Relaxed surfaces of BaNaGeTaO6 (F-43m)

Miller indices refer to the conventional cell with roughly a = 7.8 Å. A slab's termination, or an adsorbate's site, needn't be the most stable one. Unless it was free, the lattice is the bulk crystal's, which may come from another functional.

A (211) slab (7 Ba, 7 Ge, 7 Na, 42 O and 7 Ta atoms), relaxed in r2SCAN with the first 26 atoms held:
70
Lattice="5.5255 0 0 0 13.5347 0 0 0 26.9961" pbc="T T F"
Ge 0 1.128 11.903
Ba 0 4.512 11.903
O 2.763 4.533 11.872
Ta 0 7.895 11.903
Na 0 11.279 11.903
O 2.763 11.257 11.934
O 1.355 2.234 12.685
O 4.171 2.234 12.685
O 1.408 9.045 12.716
O 4.118 9.045 12.716
O 0 0.022 13.467
Ba 2.763 0 13.498
Ta 2.763 3.384 13.498
O 0 6.746 13.529
Na 2.763 6.767 13.498
Ge 2.763 10.151 13.498
O 1.355 4.533 14.311
O 4.171 4.533 14.311
O 1.408 11.257 14.28
O 4.118 11.257 14.28
O 2.763 2.234 15.124
Na 0 2.256 15.093
Ge 0 5.639 15.093
Ba 0 9.023 15.093
O 2.763 9.045 15.063
Ta 0 12.407 15.093
O 5.509 2.582 7.392
O 0.162 9.493 7.529
Na 0.607 7.322 7.935
Ba 0 0.118 8.289
O 2.78 0.234 8.834
O 2.659 6.862 8.803
Ta 5.494 3.522 8.928
Ge 0.019 10.327 8.969
O 4.153 11.369 9.329
O 1.451 4.497 9.435
O 4.013 4.513 9.429
O 1.348 11.418 9.406
O 5.5 2.152 10.223
Ge 2.752 5.782 10.175
Ba 2.782 9.003 10.154
O 0.008 9.149 10.319
Ta 2.769 12.572 10.258
Na 2.746 2.25 10.473
O 4.227 0.029 11.129
O 1.353 0.081 11.131
O 1.388 6.743 11.141
O 4.13 6.756 11.099
O 1.391 0.002 15.894
O 4.187 0.06 15.915
O 1.346 6.671 15.869
O 4.174 6.667 15.904
O 0.002 4.372 16.615
Na 2.752 11.196 16.64
Ba 2.774 4.487 16.701
Ge 2.767 0.825 16.844
Ta 2.761 7.782 16.81
O 5.515 11.263 16.779
O 1.342 8.981 17.565
O 4.12 9.018 17.564
O 1.466 2.058 17.655
O 4.029 2.113 17.761
Ta 0.02 3.154 18.033
Ge 5.507 9.967 18.079
O 2.679 6.613 18.22
O 2.774 13.205 18.17
Ba 5.51 13.146 18.732
Na 0.504 6.434 18.987
O 0.143 4.163 19.505
O 5.517 10.785 19.543

A (110) slab (4 Ba, 4 Ge, 4 Na, 24 O and 4 Ta atoms), relaxed in r2SCAN:
40
Lattice="5.5255 0 0 0 7.8142 0 0 0 26.904" pbc="T T F"
O 1.369 5.81 7.943
O 4.156 5.81 7.943
O 2.763 0.524 8.609
Ba 0 7.755 8.738
Ta 2.763 5.573 9.044
O 2.763 3.614 9.119
Na 0 4.32 9.21
Ge 2.763 1.908 9.607
O 1.352 1.878 10.639
O 4.174 1.878 10.639
O 1.382 5.919 10.684
O 4.143 5.919 10.684
Ge 0 5.9 11.928
O 0 3.938 12.008
Na 2.763 7.577 12.041
Ta 0 1.926 12.145
Ba 2.763 3.951 12.071
O 0 7.786 12.111
O 1.356 5.874 13.423
O 4.17 5.874 13.423
O 1.407 1.967 13.481
O 4.119 1.967 13.481
Ba 0 0.044 14.833
O 2.763 3.879 14.793
Ta 2.763 5.833 14.759
O 2.763 0.031 14.896
Na 0 3.669 14.862
Ge 2.763 1.993 14.976
O 1.38 2.012 16.22
O 4.145 2.012 16.22
O 1.411 5.785 16.265
O 4.114 5.785 16.265
Ge 0 5.815 17.297
Na 2.763 0.413 17.694
O 0 7.521 17.785
Ta 0 1.666 17.86
Ba 2.763 3.848 18.166
O 0 4.431 18.295
O 1.394 1.903 18.961
O 4.132 1.903 18.961

A (211) slab (7 Ba, 7 Ge, 7 Na, 42 O and 7 Ta atoms), relaxed in r2SCAN with the first 30 atoms held:
70
Lattice="5.5255 0 0 0 13.5347 0 0 0 27.8089" pbc="T T F"
O 1.408 2.234 11.903
O 4.118 2.234 11.903
O 1.355 9.045 11.934
O 4.171 9.045 11.934
Ba 0 0 12.716
O 2.763 0.022 12.685
Ta 0 3.384 12.716
O 2.763 6.746 12.746
Na 0 6.767 12.716
Ge 0 10.151 12.716
O 1.408 4.533 13.529
O 4.118 4.533 13.529
O 1.355 11.257 13.498
O 4.171 11.257 13.498
O 0 2.234 14.341
Na 2.763 2.256 14.311
Ge 2.763 5.639 14.311
O 0 9.045 14.28
Ba 2.763 9.023 14.311
Ta 2.763 12.407 14.311
O 1.355 0.022 15.124
O 4.171 0.022 15.124
O 1.408 6.746 15.093
O 4.118 6.746 15.093
Ge 0 1.128 15.906
Ba 0 4.512 15.906
O 2.763 4.533 15.875
Ta 0 7.895 15.906
Na 0 11.279 15.906
O 2.763 11.257 15.937
Ba 2.763 0.323 7.92
Ge 2.763 10.267 8.021
O 0 0.256 8.073
O 1.406 11.36 8.622
O 4.119 11.36 8.622
Ba 0 9.094 9.49
O 2.763 9.129 9.543
Ta 0 12.521 9.454
O 2.763 2.16 9.585
Ge 0 5.727 9.591
Na 0 2.09 9.769
O 1.352 6.779 10.323
O 4.174 6.779 10.323
O 1.43 13.503 10.378
O 4.096 13.503 10.378
Ba 2.763 4.422 10.969
O 0 4.467 11.007
Ge 2.763 1.134 11.103
O 0 11.187 11.121
Ta 2.763 7.92 11.163
Na 2.763 11.385 11.163
O 1.333 2.047 16.73
O 4.192 2.047 16.73
O 1.452 9.04 16.685
O 4.074 9.04 16.685
Ge 2.763 10.088 17.317
O 0 6.814 17.401
Na 2.763 6.472 17.529
O 0 13.104 17.633
Ta 2.763 3.364 17.711
Ba 2.763 0.037 17.791
O 1.397 4.464 18.298
O 4.128 4.464 18.298
O 1.521 10.862 18.46
O 4.004 10.862 18.46
Ta 0 11.83 18.953
O 2.763 2.152 19.133
Na 0 3.181 19.507
O 0.729 12.72 20.568
O 4.796 12.72 20.568

A (100) slab (3 Ba, 3 Ge, 3 Na, 18 O and 3 Ta atoms), relaxed in r2SCAN with the first 10 atoms held:
30
Lattice="5.5255 0 0 0 5.5255 0 0 0 25.6053" pbc="T T F"
Ta 2.763 0 11.807
O 1.355 1.408 11.807
O 4.171 1.408 11.807
Ge 0 2.763 11.807
O 1.355 4.118 11.807
O 4.171 4.118 11.807
O 0 2.763 13.723
Na 0 0 13.761
O 2.763 0 13.798
Ba 2.763 2.763 13.761
O 1.403 1.352 7.738
O 4.123 1.352 7.738
O 1.403 4.173 7.738
O 4.123 4.173 7.738
Ta 0 2.763 7.904
Ge 2.763 0 7.953
O 2.763 0 9.747
Ba 0 0 9.825
O 0 2.763 9.764
Na 2.763 2.763 9.867
O 1.404 1.349 15.731
O 4.122 1.349 15.731
O 1.404 4.177 15.731
O 4.122 4.177 15.731
Ta 0 2.763 15.824
Ge 2.763 0 15.899
Na 2.763 2.763 17.386
O 2.763 0 17.694
O 0 2.763 17.705
Ba 0 0 17.84

A (210) slab (6 Ba, 6 Ge, 6 Na, 36 O and 6 Ta atoms), relaxed in r2SCAN with the first 30 atoms held:
60
Lattice="7.8142 0 0 -3.9071 8.7366 0 0 0 27.2078" pbc="T T F"
O 1.954 2.587 11.395
O 5.861 2.654 11.428
Ba 0 6.989 11.411
Na 3.907 6.989 11.411
O 1.954 0.017 12.252
Ge -1.954 4.368 12.285
O -0.037 4.368 12.285
Ta 1.954 4.368 12.285
O 3.945 4.368 12.285
O 1.954 8.72 12.319
O -1.954 6.082 13.142
Ba 0 1.747 13.159
Na 3.907 1.747 13.159
O 1.954 6.149 13.175
O 5.861 3.511 13.999
Ta -1.954 7.863 14.032
O 0.037 7.863 14.032
Ge 1.954 7.863 14.032
O 3.87 7.863 14.032
O 1.954 3.478 14.066
O 5.861 0.84 14.889
O 1.954 0.907 14.923
Na 0 5.242 14.906
Ba 3.907 5.242 14.906
O 1.954 7.006 15.746
O 0.037 2.621 15.78
Ge 1.954 2.621 15.78
O 3.87 2.621 15.78
Ta 5.861 2.621 15.78
O -1.954 6.973 15.813
O 5.237 5.527 7.58
O 2.597 5.301 7.758
O 0.081 6.201 8.635
O 5.926 1.926 8.853
Ge 1.851 6.215 8.925
Ta -1.753 6.336 8.896
Ba 3.916 3.489 9.001
O -2.137 8.079 9.543
O 2.114 7.799 9.636
Na -0.126 3.371 9.876
O 3.761 0.918 10.342
Ta 5.925 0.966 10.388
O -2.043 5.231 10.411
O 1.907 5.214 10.449
O 0.111 1.036 10.485
Ge 1.948 0.853 10.689
O 1.901 4.41 16.543
O -1.797 4.439 16.579
Na 7.542 0.152 16.71
Ba 3.963 0.068 17.025
Ge -1.911 6.011 17.3
O 1.956 1.834 17.452
O 5.808 1.975 17.549
O 4.203 6.051 17.747
Ta 2.235 6.1 17.761
Na 3.665 3.352 18.132
O -0.488 6.295 18.181
O 2.019 7.781 18.384
Ba 0.174 3.315 18.487
O 2.036 4.966 19.174
